Relaxed structures: I4/mcm KInTe2(100) on P63mc CdS(0001)A

2 cells of KInTe2(100) on 8 of CdS(0001)A, with [010] along [11-20]; the film is strained by −2.0% and −3.7% in the plane and +2.5% along its normal. The learned potential PET-MAD placed the film on the substrate, for up to three pairs of terminations. DFT then relaxed up to 6 Å on each side of the interface, with the rest of the substrate held and the rest of the film rigid, and the same atoms of each slab alone.

The interface (56 Cd, 24 In, 24 K, 56 S and 48 Te atoms), relaxed in r2SCAN+rVV10:
208
Lattice="8.2985 0 0 0 14.3734 0 0 0 64" pbc="T T F"
S 2.058 1.144 7.465
S 4.183 4.824 7.469
S 8.237 4.819 7.468
S 6.208 8.331 7.465
S 0.034 12.01 7.469
S 4.087 12.005 7.468
Cd 0.375 2.621 8.45
Cd 3.745 2.622 8.446
Cd 2.059 5.546 8.445
Cd 6.212 5.992 8.427
Cd 4.524 9.808 8.45
Cd 7.895 9.809 8.446
Cd 6.208 12.733 8.445
Cd 2.062 13.179 8.427
S 4.146 2.396 10.937
S 8.284 2.397 10.94
S 2.067 5.999 10.936
S 4.135 9.584 10.94
S 8.295 9.582 10.937
S 6.216 13.185 10.936
S 6.216 5.993 10.991
S 2.066 13.18 10.991
Cd 2.066 1.191 11.773
Cd 6.214 1.201 11.772
Cd 4.15 4.8 11.772
Cd 8.281 4.802 11.772
Cd 2.065 8.388 11.772
Cd 6.215 8.378 11.773
Cd 0.001 11.986 11.772
Cd 4.132 11.988 11.772
S 2.075 1.198 14.314
S 6.224 1.198 14.314
S 0 4.791 14.314
S 4.149 4.791 14.314
S 2.075 8.384 14.314
S 6.224 8.384 14.314
S 0 11.978 14.314
S 4.149 11.978 14.314
Cd 0 2.396 15.153
Cd 4.149 2.396 15.153
Cd 2.075 5.989 15.153
Cd 6.224 5.989 15.153
Cd 0 9.582 15.153
Cd 4.149 9.582 15.153
Cd 2.075 13.176 15.153
Cd 6.224 13.176 15.153
S 0 2.396 17.694
S 4.149 2.396 17.694
S 2.075 5.989 17.694
S 6.224 5.989 17.694
S 0 9.582 17.694
S 4.149 9.582 17.694
S 2.075 13.176 17.694
S 6.224 13.176 17.694
Cd 2.075 1.198 18.534
Cd 6.224 1.198 18.534
Cd 0 4.791 18.534
Cd 4.149 4.791 18.534
Cd 2.075 8.384 18.534
Cd 6.224 8.384 18.534
Cd 0 11.978 18.534
Cd 4.149 11.978 18.534
S 2.075 1.198 21.074
S 6.224 1.198 21.074
S 0 4.791 21.074
S 4.149 4.791 21.074
S 2.075 8.384 21.074
S 6.224 8.384 21.074
S 0 11.978 21.074
S 4.149 11.978 21.074
Cd 0 2.396 21.914
Cd 4.149 2.396 21.914
Cd 2.075 5.989 21.914
Cd 6.224 5.989 21.914
Cd 0 9.582 21.914
Cd 4.149 9.582 21.914
Cd 2.075 13.176 21.914
Cd 6.224 13.176 21.914
S 0 2.396 24.455
S 4.149 2.396 24.455
S 2.075 5.989 24.455
S 6.224 5.989 24.455
S 0 9.582 24.455
S 4.149 9.582 24.455
S 2.075 13.176 24.455
S 6.224 13.176 24.455
Cd 2.084 1.203 25.217
Cd 2.083 8.389 25.215
Cd 0.013 4.782 25.287
Cd 4.13 4.768 25.27
Cd 0.013 11.967 25.287
Cd 4.131 11.955 25.27
Cd 6.227 1.234 25.375
Cd 6.226 8.422 25.373
S 2.105 1.17 27.701
S 2.098 8.359 27.697
S 4.132 4.709 27.831
S 8.289 4.795 27.836
S 4.136 11.894 27.831
S 8.29 11.979 27.838
S 6.128 1.347 27.925
S 6.122 8.534 27.924
Cd 6.191 6.093 28.042
Cd 6.193 13.282 28.041
Cd 2.098 6.02 28.518
Cd 2.099 13.202 28.522
Cd 0.021 2.314 28.753
Cd 0.018 9.502 28.754
Cd 3.532 2.603 29.249
Cd 3.547 9.778 29.237
S 1.44 10.023 30.744
S 1.431 2.837 30.75
Te 5.603 2.808 31.264
Te 5.604 9.999 31.264
Te 2.495 6.38 31.396
Te 2.495 13.567 31.398
In 4.041 1.047 32.834
In 4.053 4.564 32.841
In 4.043 8.236 32.831
In 4.057 11.753 32.844
K 0.032 1.094 32.929
K 0.006 4.547 32.92
K 0.032 8.284 32.917
K 0.01 11.724 32.917
Te 5.626 6.406 34.29
Te 5.63 13.594 34.296
Te 2.684 2.807 34.544
Te 2.688 9.996 34.542
Te 6.809 2.805 35.718
Te 1.524 6.405 35.705
Te 6.809 9.992 35.717
Te 1.523 13.592 35.706
In 0.03 1.012 37.271
K 4.179 1.012 37.269
In 0.027 4.606 37.26
K 4.179 4.605 37.265
In 0.03 8.198 37.271
K 4.179 8.198 37.269
In 0.027 11.793 37.26
K 4.179 11.792 37.265
Te 1.524 2.817 38.835
Te 6.832 6.398 38.836
Te 1.524 10.004 38.835
Te 6.832 13.585 38.836
Te 5.675 2.816 40.112
Te 2.683 6.396 40.113
Te 5.675 10.002 40.112
Te 2.683 13.583 40.113
K 0.03 1.012 41.682
In 4.176 1.012 41.677
K 0.03 4.605 41.686
In 4.179 4.605 41.688
K 0.03 8.198 41.682
In 4.176 8.199 41.677
K 0.03 11.791 41.686
In 4.179 11.791 41.688
Te 2.683 2.805 43.253
Te 5.673 6.41 43.252
Te 2.683 9.992 43.253
Te 5.673 13.597 43.252
Te 6.832 2.803 44.53
Te 1.525 6.409 44.529
Te 6.832 9.989 44.53
Te 1.525 13.595 44.529
In 0.03 1.012 46.105
K 4.179 1.012 46.103
In 0.027 4.606 46.094
K 4.179 4.605 46.099
In 0.03 8.198 46.105
K 4.179 8.198 46.103
In 0.027 11.793 46.094
K 4.179 11.792 46.099
Te 1.524 2.817 47.669
Te 6.832 6.398 47.67
Te 1.524 10.004 47.669
Te 6.832 13.585 47.67
Te 5.675 2.816 48.947
Te 2.683 6.396 48.947
Te 5.675 10.002 48.947
Te 2.683 13.583 48.947
K 0.03 1.012 50.516
In 4.176 1.012 50.511
K 0.03 4.605 50.52
In 4.179 4.605 50.522
K 0.03 8.198 50.516
In 4.176 8.199 50.511
K 0.03 11.791 50.52
In 4.179 11.791 50.522
Te 2.662 2.808 52.066
Te 5.693 6.407 52.063
Te 2.662 9.995 52.066
Te 5.693 13.594 52.063
Te 6.85 2.81 53.437
Te 1.505 6.4 53.434
Te 6.85 9.997 53.437
Te 1.505 13.587 53.434
K 4.176 1.013 54.763
K 4.182 4.613 54.767
K 4.176 8.2 54.763
K 4.182 11.799 54.767
In 0.031 1.014 55.032
In 0.03 4.605 55.032
In 0.031 8.201 55.032
In 0.03 11.792 55.032
Te 1.588 2.811 56.534
Te 6.773 6.407 56.535
Te 1.588 9.997 56.534
Te 6.773 13.594 56.535

The strained slab of I4/mcm KInTe2(100) alone (24 In, 24 K and 48 Te atoms), relaxed in r2SCAN+rVV10:
96
Lattice="8.2985 0 0 0 14.3734 0 0 0 38.4" pbc="T T F"
Te 5.723 2.81 6.56
Te 2.636 6.403 6.559
Te 5.723 9.997 6.56
Te 2.636 13.59 6.559
In 4.179 1.013 8.066
In 4.179 4.607 8.066
In 4.179 8.2 8.066
In 4.179 11.793 8.066
K 0.03 1.013 8.297
K 0.03 4.607 8.297
K 0.03 8.2 8.297
K 0.03 11.793 8.297
Te 2.697 2.81 9.671
Te 5.661 6.403 9.672
Te 2.697 9.996 9.671
Te 5.661 13.59 9.672
Te 6.811 2.805 11.03
Te 1.546 6.405 11.031
Te 6.811 9.992 11.03
Te 1.546 13.591 11.031
In 0.03 1.012 12.58
K 4.179 1.012 12.578
In 0.027 4.606 12.569
K 4.179 4.605 12.574
In 0.03 8.198 12.58
K 4.179 8.198 12.578
In 0.027 11.793 12.569
K 4.179 11.792 12.574
Te 1.524 2.817 14.144
Te 6.832 6.398 14.145
Te 1.524 10.004 14.144
Te 6.832 13.585 14.145
Te 5.675 2.816 15.422
Te 2.683 6.396 15.422
Te 5.675 10.002 15.422
Te 2.683 13.583 15.422
K 0.03 1.012 16.991
In 4.176 1.012 16.986
K 0.03 4.605 16.995
In 4.179 4.605 16.997
K 0.03 8.198 16.991
In 4.176 8.199 16.986
K 0.03 11.791 16.995
In 4.179 11.791 16.997
Te 2.683 2.805 18.562
Te 5.673 6.41 18.561
Te 2.683 9.992 18.562
Te 5.673 13.597 18.561
Te 6.832 2.803 19.84
Te 1.525 6.409 19.839
Te 6.832 9.989 19.84
Te 1.525 13.595 19.839
In 0.03 1.012 21.414
K 4.179 1.012 21.412
In 0.027 4.606 21.403
K 4.179 4.605 21.408
In 0.03 8.198 21.414
K 4.179 8.198 21.412
In 0.027 11.793 21.403
K 4.179 11.792 21.408
Te 1.524 2.817 22.978
Te 6.832 6.398 22.979
Te 1.524 10.004 22.978
Te 6.832 13.585 22.979
Te 5.675 2.816 24.256
Te 2.683 6.396 24.257
Te 5.675 10.002 24.256
Te 2.683 13.583 24.257
K 0.03 1.012 25.825
In 4.176 1.012 25.82
K 0.03 4.605 25.829
In 4.179 4.605 25.831
K 0.03 8.198 25.825
In 4.176 8.199 25.82
K 0.03 11.791 25.829
In 4.179 11.791 25.831
Te 2.662 2.808 27.375
Te 5.693 6.407 27.372
Te 2.662 9.995 27.375
Te 5.693 13.594 27.372
Te 6.85 2.81 28.746
Te 1.505 6.4 28.743
Te 6.85 9.997 28.746
Te 1.505 13.587 28.743
K 4.176 1.013 30.073
K 4.182 4.613 30.076
K 4.176 8.2 30.073
K 4.182 11.799 30.076
In 0.031 1.014 30.341
In 0.03 4.605 30.341
In 0.031 8.201 30.341
In 0.03 11.792 30.341
Te 1.588 2.811 31.843
Te 6.773 6.407 31.844
Te 1.588 9.997 31.843
Te 6.773 13.594 31.844

The interface (56 Cd, 24 In, 24 K, 56 S and 48 Te atoms), relaxed in r2SCAN+rVV10:
208
Lattice="8.2985 0 0 0 14.3734 0 0 0 64" pbc="T T F"
Cd 8.237 2.398 6.998
Cd 4.087 9.585 6.998
S 4.138 4.802 7.929
S 8.287 11.988 7.929
S 1.906 1.29 8.295
S 6.316 1.287 8.293
S 8.284 4.655 8.295
S 2.167 8.474 8.293
S 6.056 8.477 8.295
S 4.135 11.841 8.295
Cd 4.098 2.542 8.954
Cd 2.188 5.937 8.953
Cd 6.08 5.955 8.97
Cd 8.247 9.729 8.954
Cd 1.93 13.142 8.97
Cd 6.338 13.124 8.953
Cd 8.265 2.427 9.699
Cd 4.116 9.613 9.699
S 4.149 2.393 11.563
S 2.072 5.99 11.567
S 6.226 5.99 11.574
S 0 9.58 11.563
S 2.077 13.177 11.574
S 6.221 13.177 11.567
S 0.002 2.389 12.072
S 4.152 9.576 12.072
Cd 2.075 1.198 12.489
Cd 6.224 1.198 12.489
Cd 0 4.791 12.489
Cd 4.149 4.791 12.489
Cd 2.075 8.384 12.489
Cd 6.224 8.384 12.489
Cd 0 11.978 12.489
Cd 4.149 11.978 12.489
S 2.075 1.198 15.03
S 6.224 1.198 15.03
S 0 4.791 15.03
S 4.149 4.791 15.03
S 2.075 8.384 15.03
S 6.224 8.384 15.03
S 0 11.978 15.03
S 4.149 11.978 15.03
Cd 0 2.396 15.87
Cd 4.149 2.396 15.87
Cd 2.075 5.989 15.87
Cd 6.224 5.989 15.87
Cd 0 9.582 15.87
Cd 4.149 9.582 15.87
Cd 2.075 13.176 15.87
Cd 6.224 13.176 15.87
S 0 2.396 18.41
S 4.149 2.396 18.41
S 2.075 5.989 18.41
S 6.224 5.989 18.41
S 0 9.582 18.41
S 4.149 9.582 18.41
S 2.075 13.176 18.41
S 6.224 13.176 18.41
Cd 2.075 1.198 19.25
Cd 6.224 1.198 19.25
Cd 0 4.791 19.25
Cd 4.149 4.791 19.25
Cd 2.075 8.384 19.25
Cd 6.224 8.384 19.25
Cd 0 11.978 19.25
Cd 4.149 11.978 19.25
S 2.075 1.198 21.791
S 6.224 1.198 21.791
S 0 4.791 21.791
S 4.149 4.791 21.791
S 2.075 8.384 21.791
S 6.224 8.384 21.791
S 0 11.978 21.791
S 4.149 11.978 21.791
Cd 0 2.396 22.631
Cd 4.149 2.396 22.631
Cd 2.075 5.989 22.631
Cd 6.224 5.989 22.631
Cd 0 9.582 22.631
Cd 4.149 9.582 22.631
Cd 2.075 13.176 22.631
Cd 6.224 13.176 22.631
S 2.073 5.988 25.123
S 6.236 13.156 25.121
S 4.176 2.395 25.194
S 8.275 2.386 25.169
S 6.224 5.958 25.192
S 0.006 9.595 25.171
S 4.115 9.59 25.195
S 2.091 13.139 25.174
Cd 2.064 1.179 25.931
Cd 6.224 8.39 25.935
Cd 0.056 4.782 26.033
Cd 4.093 4.813 26.039
Cd 2.036 8.335 26.047
Cd 6.242 1.117 26.054
Cd 4.204 12.015 26.067
Cd 8.278 11.999 26.061
S 2.081 1.198 28.502
S 6.21 8.364 28.529
S 6.226 0.966 28.584
Cd 4.286 2.44 28.571
S 0.212 4.896 28.551
S 4.001 4.872 28.601
Cd 6.259 5.822 28.566
S 2.05 8.178 28.575
Cd 4.001 9.637 28.571
S 4.343 12.052 28.604
S 8.108 12.106 28.561
Cd 8.188 2.461 28.832
Cd 2.071 13.019 28.831
Cd 0.119 9.682 28.863
Te 2.481 6.201 31.65
Te 7.729 9.776 31.842
Te 2.533 13.386 31.845
Te 7.72 2.62 31.851
In 0.962 0.806 33.326
In 1.054 4.44 33.267
In 1.034 7.94 33.271
In 0.988 11.569 33.326
K 5.147 0.793 33.405
K 5.098 4.418 33.401
K 5.114 7.96 33.396
K 5.138 11.579 33.397
Te 2.499 2.592 34.866
Te 7.784 6.181 34.86
Te 2.503 9.771 34.871
Te 7.77 13.365 34.889
Te 6.647 2.595 36.182
Te 3.62 6.181 36.188
Te 6.647 9.779 36.182
Te 3.624 13.367 36.184
K 0.988 0.794 37.731
In 5.135 0.795 37.726
K 0.988 4.387 37.735
In 5.137 4.387 37.737
K 0.988 7.98 37.731
In 5.135 7.981 37.726
K 0.988 11.574 37.735
In 5.137 11.574 37.737
Te 3.641 2.587 39.302
Te 6.631 6.193 39.301
Te 3.641 9.774 39.302
Te 6.631 13.379 39.301
Te 7.79 2.585 40.58
Te 2.484 6.191 40.579
Te 7.79 9.772 40.58
Te 2.484 13.378 40.579
In 0.985 4.388 42.143
K 5.137 4.387 42.148
In 0.985 11.575 42.143
K 5.137 11.574 42.148
In 0.988 0.794 42.154
K 5.137 0.794 42.152
In 0.988 7.98 42.154
K 5.137 7.98 42.152
Te 2.482 2.599 43.718
Te 7.79 6.181 43.719
Te 2.482 9.786 43.718
Te 7.79 13.367 43.719
Te 6.633 2.598 44.996
Te 3.641 6.178 44.997
Te 6.633 9.784 44.996
Te 3.641 13.365 44.997
K 0.988 0.794 46.565
In 5.135 0.795 46.56
K 0.988 4.387 46.569
In 5.137 4.387 46.571
K 0.988 7.98 46.565
In 5.135 7.981 46.56
K 0.988 11.574 46.569
In 5.137 11.574 46.571
Te 3.641 2.587 48.136
Te 6.631 6.193 48.136
Te 3.641 9.774 48.136
Te 6.631 13.379 48.136
Te 7.79 2.585 49.414
Te 2.484 6.191 49.413
Te 7.79 9.772 49.414
Te 2.484 13.378 49.413
In 0.988 0.794 50.988
K 5.137 0.794 50.986
In 0.985 4.388 50.977
K 5.137 4.387 50.982
In 0.988 7.98 50.988
K 5.137 7.98 50.986
In 0.985 11.575 50.977
K 5.137 11.574 50.982
Te 2.502 2.596 52.529
Te 7.769 6.184 52.532
Te 2.502 9.783 52.529
Te 7.769 13.37 52.532
Te 6.613 2.589 53.9
Te 3.659 6.186 53.903
Te 6.613 9.776 53.9
Te 3.659 13.372 53.903
K 0.991 0.801 55.233
K 0.985 4.389 55.23
K 0.991 7.988 55.233
K 0.985 11.575 55.23
In 5.138 0.794 55.498
In 5.139 4.39 55.498
In 5.138 7.981 55.498
In 5.139 11.576 55.498
Te 3.582 2.596 57.001
Te 6.696 6.186 57
Te 3.582 9.783 57.001
Te 6.696 13.373 57
